Relaxed point defects in RbSr2BiO5 (Pnma)

Each is one defect in a periodic cell, named by the atoms that it adds and removes. Nearby atoms may have rearranged, and its site needn't be the most stable one. Unless it was free, the lattice is the bulk crystal's, which may come from another functional.

One Bi vacancy (Bi7O40Rb8Sr16, net moment 1 μB), relaxed in r2SCAN:
71
Lattice="0 6.1452 -7.7739 0 -6.1452 -7.7739 -13.3038 0 -15.5478" pbc="T T T"
O -12.371 0.161 -25.989
O -12.399 2.977 -25.935
Bi -11.317 1.558 -24.863
O -9.809 0.117 -24.567
O -11.996 1.548 -22.962
O -11.955 -4.556 -22.942
Rb -11.883 -1.484 -22.776
Rb -11.903 4.626 -22.732
Sr -9.295 1.545 -22.45
O -7.539 -0.156 -22.048
Bi -8.623 -1.534 -20.953
O -10.155 -2.94 -20.686
O -10.119 -0.073 -20.67
O -10.059 3.167 -20.693
Sr -12.275 1.538 -20.47
Sr -12.365 -4.56 -20.438
O -7.965 -1.534 -19.041
Rb -8.047 1.559 -18.935
Rb -7.845 -4.662 -18.623
Sr -10.553 4.64 -18.559
Sr -10.583 -1.53 -18.53
O -3.178 -0.048 -18.273
O -12.339 0.158 -18.157
O -12.289 2.929 -18.217
Bi -4.62 1.484 -17.968
Bi -11.257 1.565 -17.062
O -5.688 2.932 -16.898
O -9.795 -3.16 -16.795
O -5.828 -3.152 -16.843
O -9.767 0.11 -16.758
O -5.742 0.14 -16.833
O -9.74 2.991 -16.769
Sr -7.704 -1.429 -16.563
Sr -7.63 4.533 -16.546
Sr -3.99 -1.533 -16.408
Sr -5.588 -4.662 -14.686
Sr -5.615 1.604 -14.749
Sr -9.317 1.55 -14.581
O -7.503 -2.89 -14.38
O -3.483 -2.981 -14.317
O -7.451 -0.068 -14.219
O -3.584 -0.097 -14.226
O -7.48 3.174 -14.189
O -3.615 3.111 -14.135
Bi -2.001 -1.512 -14.009
Bi -8.563 -1.524 -13.209
O -0.831 -0.045 -13.162
O -10.096 -0.118 -12.925
O -1.083 3.187 -12.671
Sr -2.647 -4.628 -12.618
Sr -2.777 1.384 -12.307
Rb -5.272 4.693 -12.267
Rb -5.155 -1.637 -12.163
O -5.297 -4.629 -12.096
O -7.909 -1.537 -11.298
Sr -0.921 -1.606 -10.664
O -2.849 -0.276 -10.669
O -3.075 -3.316 -10.399
O -3.923 2.819 -10.422
O -5.195 2.268 -10.14
Sr -3.913 -1.379 -8.873
O -5.913 0.06 -8.918
Rb -1.545 1.443 -8.437
Rb -1.441 -4.624 -8.199
O -1.428 4.585 -8.192
O -1.326 -1.699 -8.058
O -3.475 -0.122 -6.572
Bi -2.063 -1.622 -6.181
O -0.879 -0.177 -5.191
O -0.879 3.236 -5.17
Sr -0.883 -1.372 -2.869
